Relaxed structures: P3121 BeF2(10-10) on Cmc21 Ge2ON2(010)

2 cells of BeF2(10-10) on 1 of Ge2ON2(010), with [0001] along [001]; the film is strained by +0.8% and +0.3% in the plane and −0.2% along its normal. The learned potential PET-MAD placed the film on the substrate, for up to three pairs of terminations. DFT then relaxed up to 6 Å on each side of the interface, with the rest of the substrate held and the rest of the film rigid, and the same atoms of each slab alone.

The interface (30 Be, 60 F, 28 Ge, 28 N and 14 O atoms), relaxed in r2SCAN+rVV10:
160
Lattice="5.1091 0 0 0 9.3015 0 0 0 53.76" pbc="T T F"
O 0.582 4.654 7.314
N 3.266 2.849 7.379
N 3.267 6.454 7.38
Ge 4.915 3.132 7.732
Ge 4.918 6.178 7.728
O 2.805 0.001 8.09
Ge 2.592 1.68 8.57
Ge 2.595 7.623 8.57
N 0.803 2.072 8.792
N 0.805 7.232 8.794
N 3.321 1.869 10.278
N 3.323 7.434 10.28
Ge 0.008 1.625 10.408
Ge 0.01 7.679 10.408
O 0.497 0.002 10.844
O 2.974 4.651 10.951
Ge 2.573 3.017 11.489
Ge 2.573 6.285 11.489
N 0.778 2.733 11.645
N 0.779 6.571 11.645
N 3.332 2.742 13.131
N 3.332 6.56 13.131
Ge 0.016 3.03 13.278
Ge 0.016 6.272 13.278
O 3.016 0 13.839
O 0.462 4.651 13.803
Ge 2.571 1.621 14.364
Ge 2.571 7.68 14.364
N 0.777 1.909 14.511
N 0.777 7.392 14.511
N 3.332 1.909 16.004
N 3.332 7.392 16.004
Ge 0.016 1.621 16.152
Ge 0.016 7.68 16.152
O 0.462 0 16.677
O 3.016 4.651 16.712
Ge 2.571 3.03 17.237
Ge 2.571 6.272 17.237
N 0.777 2.742 17.384
N 0.777 6.56 17.384
N 3.332 2.742 18.878
N 3.332 6.56 18.878
Ge 0.016 3.03 19.025
Ge 0.016 6.272 19.025
O 3.016 0 19.586
O 0.462 4.651 19.55
Ge 2.571 1.621 20.111
Ge 2.571 7.68 20.111
N 0.777 1.909 20.258
N 0.777 7.392 20.258
N 3.339 1.947 21.728
N 3.331 7.4 21.756
Ge 0.015 1.634 21.895
Ge 0.014 7.691 21.901
O 0.436 0.013 22.42
O 2.995 4.697 22.498
Ge 2.56 3.057 22.952
Ge 2.566 6.318 23.026
N 0.788 2.715 23.136
N 0.786 6.65 23.188
N 3.354 2.691 24.55
N 3.345 6.677 24.658
Ge 0.024 2.972 24.796
Ge 0.02 6.298 24.828
O 0.435 4.627 25.166
O 2.975 0.072 25.619
Ge 2.467 1.735 25.781
Ge 2.415 7.723 25.838
N 0.742 1.915 26.084
N 0.786 7.135 26.241
F 3.241 2.77 27.175
F 3.217 7.548 27.448
Be 0.464 1.532 27.691
F 4.542 5.096 27.669
Be 0.541 6.28 27.706
F 4.53 0.395 27.941
Be 4.064 3.73 28.239
F 1.78 0.964 28.407
F 1.782 5.632 28.385
Be 4.093 8.351 28.523
F 0.099 2.767 28.565
F 0.061 7.31 28.795
F 3.171 3.952 29.476
F 3.143 8.618 29.706
Be 2.111 5.053 29.782
Be 2.081 0.444 29.853
F 0.8 4.486 30.367
F 0.751 9.194 30.403
F 2.687 6.06 30.822
F 2.644 1.481 30.856
F 4.894 2.411 31.477
F 4.893 7.071 31.507
Be 0.292 3.854 31.679
Be 0.269 8.517 31.711
Be 3.734 1.516 31.978
Be 3.738 6.151 31.974
F 4.24 0.086 32.278
F 4.264 4.725 32.254
F 1.485 3.854 32.651
F 1.485 8.505 32.651
F 3.192 2.076 33.31
F 3.192 6.726 33.31
Be 2.022 2.968 33.795
Be 2.022 7.619 33.795
F 0.861 2.062 34.279
F 0.861 6.713 34.279
F 2.553 3.852 34.944
F 2.553 8.503 34.944
F 4.864 0.103 35.419
F 4.864 4.753 35.419
Be 0.315 1.526 35.62
Be 0.315 6.177 35.62
Be 3.724 3.853 35.96
Be 3.724 8.504 35.96
F 4.28 2.425 36.155
F 4.28 7.076 36.155
F 1.485 1.528 36.64
F 1.485 6.179 36.64
F 3.192 4.401 37.299
F 3.192 9.052 37.299
Be 2.022 0.643 37.784
Be 2.022 5.294 37.784
F 0.861 4.387 38.268
F 0.861 9.038 38.268
F 2.553 1.527 38.932
F 2.553 6.177 38.932
F 4.864 2.428 39.407
F 4.864 7.079 39.407
Be 0.315 3.852 39.608
Be 0.315 8.502 39.608
Be 3.724 1.528 39.948
Be 3.724 6.178 39.948
F 4.28 0.1 40.144
F 4.28 4.751 40.144
F 1.485 3.854 40.628
F 1.485 8.505 40.628
F 3.185 2.071 41.291
F 3.185 6.722 41.291
Be 2.026 2.977 41.776
Be 2.026 7.628 41.776
F 0.866 2.09 42.297
F 0.866 6.741 42.297
F 2.558 3.881 42.912
F 2.558 8.532 42.912
F 4.854 0.135 43.43
F 4.854 4.786 43.43
Be 0.288 1.566 43.625
Be 0.288 6.217 43.625
Be 3.716 3.883 43.954
Be 3.716 8.534 43.954
F 4.264 2.464 44.142
F 4.264 7.114 44.142
F 1.443 1.513 44.672
F 1.443 6.164 44.672
F 3.109 4.403 45.281
F 3.109 9.054 45.281
Be 1.756 0.34 45.594
Be 1.756 4.991 45.594
F 0.792 4.427 46.442
F 0.792 9.078 46.442

The strained slab of P3121 BeF2(10-10) alone (30 Be and 60 F atoms), relaxed in r2SCAN+rVV10:
90
Lattice="5.1091 0 0 0 9.3015 0 0 0 33.6" pbc="T T F"
F 2.531 3.888 7.081
F 2.549 8.415 7.078
F 4.391 0.992 7.323
F 4.46 5.658 7.325
Be 3.672 4.346 7.826
Be 3.657 8.946 7.826
Be 0.22 1.959 7.922
Be 0.283 6.635 7.918
F 4.901 3.352 7.982
F 4.933 8.02 7.998
F 1.378 1.557 8.764
F 1.414 6.234 8.791
F 3.304 4.671 9.348
F 3.265 9.288 9.336
Be 2.034 0.691 9.898
Be 2.055 5.346 9.908
F 0.961 4.379 10.407
F 0.939 9.041 10.416
F 2.523 1.596 11.064
F 2.518 6.245 11.086
F 4.849 2.47 11.521
F 4.848 7.124 11.524
Be 0.341 3.882 11.727
Be 0.332 8.535 11.736
Be 3.71 1.57 12.069
Be 3.714 6.219 12.074
F 4.289 0.147 12.235
F 4.3 4.798 12.226
F 1.482 3.856 12.777
F 1.482 8.507 12.777
F 3.189 2.078 13.437
F 3.189 6.729 13.437
Be 2.019 2.971 13.922
Be 2.019 7.622 13.922
F 0.858 2.065 14.406
F 0.858 6.715 14.406
F 2.549 3.854 15.07
F 2.549 8.505 15.07
F 4.86 0.105 15.545
F 4.86 4.756 15.545
Be 0.312 1.529 15.746
Be 0.312 6.18 15.746
Be 3.721 3.855 16.086
Be 3.721 8.506 16.086
F 4.277 2.428 16.282
F 4.277 7.079 16.282
F 1.482 1.531 16.766
F 1.482 6.182 16.766
F 3.189 4.403 17.425
F 3.189 9.054 17.425
Be 2.019 0.645 17.91
Be 2.019 5.296 17.91
F 0.858 4.39 18.394
F 0.858 9.041 18.394
F 2.549 1.529 19.059
F 2.549 6.18 19.059
F 4.86 2.431 19.534
F 4.86 7.081 19.534
Be 0.312 3.854 19.734
Be 0.312 8.505 19.734
Be 3.721 1.53 20.074
Be 3.721 6.181 20.074
F 4.277 0.103 20.27
F 4.277 4.753 20.27
F 1.482 3.856 20.754
F 1.482 8.507 20.754
F 3.181 2.073 21.417
F 3.181 6.724 21.417
Be 2.022 2.98 21.902
Be 2.022 7.63 21.902
F 0.863 2.092 22.423
F 0.863 6.743 22.423
F 2.555 3.884 23.038
F 2.555 8.534 23.038
F 4.851 0.138 23.556
F 4.851 4.789 23.556
Be 0.285 1.569 23.752
Be 0.285 6.22 23.752
Be 3.712 3.886 24.08
Be 3.712 8.536 24.08
F 4.261 2.466 24.269
F 4.261 7.117 24.269
F 1.44 1.515 24.798
F 1.44 6.166 24.798
F 3.105 4.405 25.407
F 3.105 9.056 25.407
Be 1.753 0.342 25.72
Be 1.753 4.993 25.72
F 0.789 4.43 26.568
F 0.789 9.08 26.568

The interface (30 Be, 60 F, 28 Ge, 28 N and 14 O atoms), relaxed in r2SCAN+rVV10:
160
Lattice="5.1091 0 0 0 9.3015 0 0 0 53.76" pbc="T T F"
O 0.582 4.654 7.24
N 3.266 2.849 7.305
N 3.267 6.454 7.306
Ge 4.915 3.132 7.659
Ge 4.918 6.178 7.654
O 2.805 0.001 8.016
Ge 2.592 1.68 8.496
Ge 2.595 7.623 8.496
N 0.803 2.072 8.719
N 0.805 7.232 8.72
N 3.321 1.869 10.205
N 3.323 7.434 10.206
Ge 0.008 1.625 10.334
Ge 0.01 7.679 10.334
O 0.497 0.002 10.771
O 2.974 4.651 10.878
Ge 2.573 3.017 11.416
Ge 2.573 6.285 11.416
N 0.778 2.733 11.571
N 0.779 6.571 11.571
N 3.332 2.742 13.057
N 3.332 6.56 13.057
Ge 0.016 3.03 13.205
Ge 0.016 6.272 13.205
O 0.462 4.651 13.729
O 3.016 0 13.765
Ge 2.571 1.621 14.29
Ge 2.571 7.68 14.29
N 0.777 1.909 14.438
N 0.777 7.392 14.438
N 3.332 1.909 15.931
N 3.332 7.392 15.931
Ge 0.016 1.621 16.078
Ge 0.016 7.68 16.078
O 0.462 0 16.603
O 3.016 4.651 16.639
Ge 2.571 3.03 17.164
Ge 2.571 6.272 17.164
N 0.777 2.742 17.311
N 0.777 6.56 17.311
N 3.332 2.742 18.804
N 3.332 6.56 18.804
Ge 0.016 3.03 18.951
Ge 0.016 6.272 18.951
O 3.016 0 19.512
O 0.462 4.651 19.476
Ge 2.571 1.621 20.037
Ge 2.571 7.68 20.037
N 0.777 1.909 20.184
N 0.777 7.392 20.184
N 3.336 1.909 21.675
N 3.332 7.368 21.663
Ge 0.018 1.619 21.826
Ge 0.011 7.673 21.822
O 3.009 4.626 22.433
O 0.439 9.296 22.351
Ge 2.577 2.998 22.936
Ge 2.556 6.26 22.895
N 0.789 2.705 23.079
N 0.772 6.574 23.062
N 3.327 6.628 24.502
N 3.361 2.619 24.556
Ge 0.037 3.008 24.729
Ge 0.005 6.323 24.718
O 0.348 4.672 25.181
O 2.995 9.24 25.645
Ge 2.482 1.603 25.789
Ge 2.46 7.59 25.759
N 0.727 7.356 26.034
N 0.803 2.093 26.085
F 3.483 6.894 27.134
F 3.523 1.858 27.259
Be 0.045 7.166 27.532
Be 0.065 2.217 27.556
F 0.841 6.11 28.375
F 0.888 1.35 28.512
F 4.774 3.451 28.467
F 4.812 8.234 28.612
F 2.478 4.346 29.133
F 2.501 8.989 29.266
Be 1.841 5.708 29.503
Be 1.882 1.05 29.647
Be 3.665 3.455 29.58
F 3.062 6.658 29.749
Be 3.672 8.079 29.675
F 3.051 2.046 29.846
F 1.03 5.625 30.82
F 1.022 0.965 30.913
F 4.283 3.933 30.916
F 4.26 8.491 31.036
Be 0.289 4.63 31.743
Be 0.281 9.243 31.787
F 1.318 3.596 32.275
F 1.331 8.221 32.276
F 4.737 0.713 32.94
F 4.737 5.364 32.94
F 2.427 1.615 33.415
F 2.427 6.266 33.415
Be 1.866 3.038 33.616
Be 1.866 7.689 33.616
Be 3.566 0.714 33.956
Be 3.566 5.365 33.956
F 3.01 3.938 34.152
F 3.01 8.588 34.152
F 0.696 3.041 34.636
F 0.696 7.691 34.636
F 4.098 1.262 35.295
F 4.098 5.913 35.295
Be 0.159 2.155 35.78
Be 0.159 6.806 35.78
F 1.32 1.249 36.264
F 1.32 5.9 36.264
F 4.737 3.039 36.929
F 4.737 7.689 36.929
F 2.427 3.94 37.404
F 2.427 8.591 37.404
Be 1.866 0.713 37.604
Be 1.866 5.364 37.604
Be 3.566 3.04 37.944
Be 3.566 7.69 37.944
F 3.01 1.612 38.14
F 3.01 6.263 38.14
F 0.696 0.715 38.624
F 0.696 5.366 38.624
F 4.098 3.588 39.284
F 4.098 8.239 39.284
Be 0.159 4.481 39.769
Be 0.159 9.131 39.769
F 1.32 3.574 40.253
F 1.32 8.225 40.253
F 4.737 0.713 40.917
F 4.737 5.364 40.917
F 2.427 1.615 41.392
F 2.427 6.266 41.392
Be 1.851 3.038 41.597
Be 1.851 7.689 41.597
Be 3.568 0.711 41.935
Be 3.568 5.361 41.935
F 2.986 3.944 42.147
F 2.986 8.595 42.147
F 0.663 3.051 42.598
F 0.663 7.702 42.598
F 4.151 1.214 43.274
F 4.151 5.865 43.274
Be 0.166 2.16 43.763
Be 0.166 6.811 43.763
F 1.397 1.442 44.311
F 1.397 6.093 44.311
F 4.617 3.054 44.866
F 4.617 7.705 44.866
F 2.487 4.232 45.548
F 2.487 8.883 45.548
Be 3.37 3.067 45.675
Be 3.37 7.718 45.675
Be 1.645 0.901 45.793
Be 1.645 5.551 45.793
F 2.78 1.897 46.355
F 2.78 6.548 46.355
F 0.411 0.764 46.523
F 0.411 5.415 46.523

The strained slab of P3121 BeF2(10-10) alone (30 Be and 60 F atoms), relaxed in r2SCAN+rVV10:
90
Lattice="5.1091 0 0 0 9.3015 0 0 0 33.6" pbc="T T F"
F 4.151 1.434 7.214
F 3.983 5.703 7.616
Be 5.082 1.959 8.114
Be 4.986 6.446 8.254
F 1.292 1.321 8.49
F 1.284 5.971 8.506
F 4.736 3.073 9.098
F 4.673 7.693 9.071
F 2.409 3.976 9.637
F 2.385 8.632 9.637
Be 1.874 0.771 9.809
Be 1.885 5.406 9.812
Be 3.569 3.093 10.126
Be 3.535 7.745 10.139
F 3.048 1.647 10.31
F 3.014 6.308 10.368
F 0.73 0.78 10.869
F 0.711 5.401 10.853
F 4.124 3.614 11.47
F 4.13 8.288 11.452
Be 0.174 4.499 11.988
Be 0.183 9.162 11.986
F 1.331 3.593 12.485
F 1.33 8.244 12.484
F 4.737 0.711 13.148
F 4.737 5.362 13.148
F 2.426 1.613 13.623
F 2.426 6.263 13.623
Be 1.865 3.036 13.824
Be 1.865 7.687 13.824
Be 3.565 0.712 14.164
Be 3.565 5.363 14.164
F 3.01 3.935 14.36
F 3.01 8.586 14.36
F 0.695 3.038 14.844
F 0.695 7.689 14.844
F 4.098 1.26 15.503
F 4.098 5.911 15.503
Be 0.158 2.153 15.988
Be 0.158 6.804 15.988
F 1.319 1.247 16.472
F 1.319 5.897 16.472
F 4.737 3.037 17.137
F 4.737 7.687 17.137
F 2.426 3.938 17.612
F 2.426 8.589 17.612
Be 1.865 0.711 17.812
Be 1.865 5.362 17.812
Be 3.565 3.037 18.152
Be 3.565 7.688 18.152
F 3.01 1.61 18.348
F 3.01 6.261 18.348
F 0.695 0.713 18.832
F 0.695 5.364 18.832
F 4.098 3.585 19.492
F 4.098 8.236 19.492
Be 0.158 4.478 19.977
Be 0.158 9.129 19.977
F 1.319 3.572 20.46
F 1.319 8.223 20.46
F 4.737 0.711 21.125
F 4.737 5.362 21.125
F 2.426 1.613 21.6
F 2.426 6.263 21.6
Be 1.85 3.036 21.805
Be 1.85 7.686 21.805
Be 3.567 0.708 22.143
Be 3.567 5.359 22.143
F 2.986 3.941 22.355
F 2.986 8.592 22.355
F 0.662 3.049 22.806
F 0.662 7.699 22.806
F 4.15 1.212 23.482
F 4.15 5.862 23.482
Be 0.165 2.158 23.971
Be 0.165 6.808 23.971
F 1.396 1.44 24.519
F 1.396 6.091 24.519
F 4.616 3.052 25.074
F 4.616 7.702 25.074
F 2.486 4.23 25.756
F 2.486 8.881 25.756
Be 3.369 3.065 25.883
Be 3.369 7.716 25.883
Be 1.644 0.898 26.001
Be 1.644 5.549 26.001
F 2.779 1.894 26.563
F 2.779 6.545 26.563
F 0.41 0.762 26.731
F 0.41 5.413 26.731

The interface (30 Be, 60 F, 28 Ge, 28 N and 14 O atoms), relaxed in r2SCAN+rVV10:
160
Lattice="5.1091 0 0 0 9.3015 0 0 0 53.76" pbc="T T F"
O 3.156 0.003 6.916
N 0.742 1.792 7.549
N 0.745 7.508 7.552
Ge 2.404 1.405 7.71
Ge 2.405 7.902 7.709
N 3.365 1.955 9.093
N 3.366 7.345 9.09
Ge 0.056 1.617 9.212
Ge 0.057 7.69 9.213
O 3.008 4.651 9.798
O 0.296 0.002 9.92
Ge 2.566 3.051 10.346
Ge 2.565 6.25 10.345
N 0.783 2.75 10.47
N 0.782 6.555 10.47
N 3.338 2.751 11.969
N 3.337 6.552 11.967
Ge 0.023 3.03 12.107
Ge 0.021 6.271 12.107
O 0.462 4.651 12.628
O 3.016 0 12.664
Ge 2.571 1.621 13.189
Ge 2.571 7.68 13.189
N 0.777 1.909 13.336
N 0.777 7.392 13.336
N 3.332 1.909 14.83
N 3.332 7.392 14.83
Ge 0.016 1.621 14.977
Ge 0.016 7.68 14.977
O 0.462 0 15.502
O 3.016 4.651 15.538
Ge 2.571 3.03 16.062
Ge 2.571 6.272 16.062
N 0.777 2.742 16.21
N 0.777 6.56 16.21
N 3.332 2.742 17.703
N 3.332 6.56 17.703
Ge 0.016 3.03 17.85
Ge 0.016 6.272 17.85
O 3.016 0 18.411
O 0.462 4.651 18.375
Ge 2.571 1.621 18.936
Ge 2.571 7.68 18.936
N 0.777 1.909 19.083
N 0.777 7.392 19.083
N 3.332 1.909 20.576
N 3.332 7.392 20.576
Ge 0.016 1.621 20.724
Ge 0.016 7.68 20.724
O 0.462 0 21.249
O 3.016 4.651 21.284
Ge 2.57 3.028 21.812
Ge 2.578 6.274 21.813
N 0.775 2.75 21.944
N 0.78 6.538 21.928
N 3.327 2.733 23.451
N 3.344 6.585 23.451
Ge 0.008 3.024 23.58
Ge 0.021 6.249 23.557
O 0.451 4.639 24.111
O 3.016 0.021 24.271
Ge 2.598 7.667 24.746
Ge 2.582 1.673 24.757
N 0.777 1.903 24.804
N 0.797 7.362 24.775
Ge 5.032 1.462 26.33
Ge 5.072 7.646 26.338
N 3.356 2.06 26.367
N 3.332 7.335 26.386
O 0.507 9.208 26.903
F 0.98 6.598 27.458
F 0.962 2.268 27.569
Be 2.593 7.029 27.839
Be 2.641 2.295 27.865
F 3.506 6.039 28.636
F 3.504 1.339 28.77
F 2.368 3.449 28.938
F 2.212 8.088 28.934
F 5.102 4.282 29.496
F 5.019 8.91 29.699
Be 4.427 5.634 29.833
Be 4.444 1.014 29.962
Be 1.17 3.391 29.969
Be 1.116 8.012 30.043
F 0.555 1.964 30.144
F 0.514 6.589 30.144
F 3.526 5.566 31.087
F 3.545 1.001 31.205
F 1.704 3.841 31.347
F 1.754 8.457 31.373
Be 2.843 4.6 32.08
Be 2.863 9.255 32.105
F 3.914 3.607 32.6
F 3.937 8.257 32.598
F 2.22 0.729 33.264
F 2.22 5.379 33.264
F 5.018 1.63 33.739
F 5.018 6.281 33.739
Be 4.457 3.054 33.94
Be 4.457 7.705 33.94
Be 1.048 0.73 34.28
Be 1.048 5.38 34.28
F 0.492 3.953 34.475
F 0.492 8.604 34.475
F 3.287 3.056 34.96
F 3.287 7.707 34.96
F 1.58 1.278 35.619
F 1.58 5.928 35.619
Be 2.75 2.17 36.104
Be 2.75 6.821 36.104
F 3.911 1.264 36.588
F 3.911 5.915 36.588
F 2.22 3.054 37.252
F 2.22 7.705 37.252
F 5.018 3.956 37.727
F 5.018 8.606 37.727
Be 4.457 0.728 37.928
Be 4.457 5.379 37.928
Be 1.048 3.055 38.268
Be 1.048 7.706 38.268
F 0.492 1.628 38.464
F 0.492 6.278 38.464
F 3.287 0.731 38.948
F 3.287 5.381 38.948
F 1.58 3.603 39.607
F 1.58 8.254 39.607
Be 2.75 4.496 40.092
Be 2.75 9.146 40.092
F 3.911 3.59 40.576
F 3.911 8.24 40.576
F 2.22 0.729 41.241
F 2.22 5.379 41.241
F 5.018 1.63 41.716
F 5.018 6.281 41.716
Be 4.442 3.053 41.92
Be 4.442 7.704 41.92
Be 1.05 0.726 42.259
Be 1.05 5.377 42.259
F 0.468 3.959 42.471
F 0.468 8.61 42.471
F 3.254 3.066 42.922
F 3.254 7.717 42.922
F 1.633 1.229 43.598
F 1.633 5.88 43.598
Be 2.757 2.175 44.087
Be 2.757 6.826 44.087
F 3.988 1.458 44.635
F 3.988 6.108 44.635
F 2.099 3.069 45.189
F 2.099 7.72 45.189
F 5.078 4.248 45.872
F 5.078 8.898 45.872
Be 0.852 3.083 45.998
Be 0.852 7.733 45.998
Be 4.236 0.916 46.117
Be 4.236 5.567 46.117
F 0.262 1.912 46.679
F 0.262 6.563 46.679
F 3.002 0.78 46.847
F 3.002 5.43 46.847
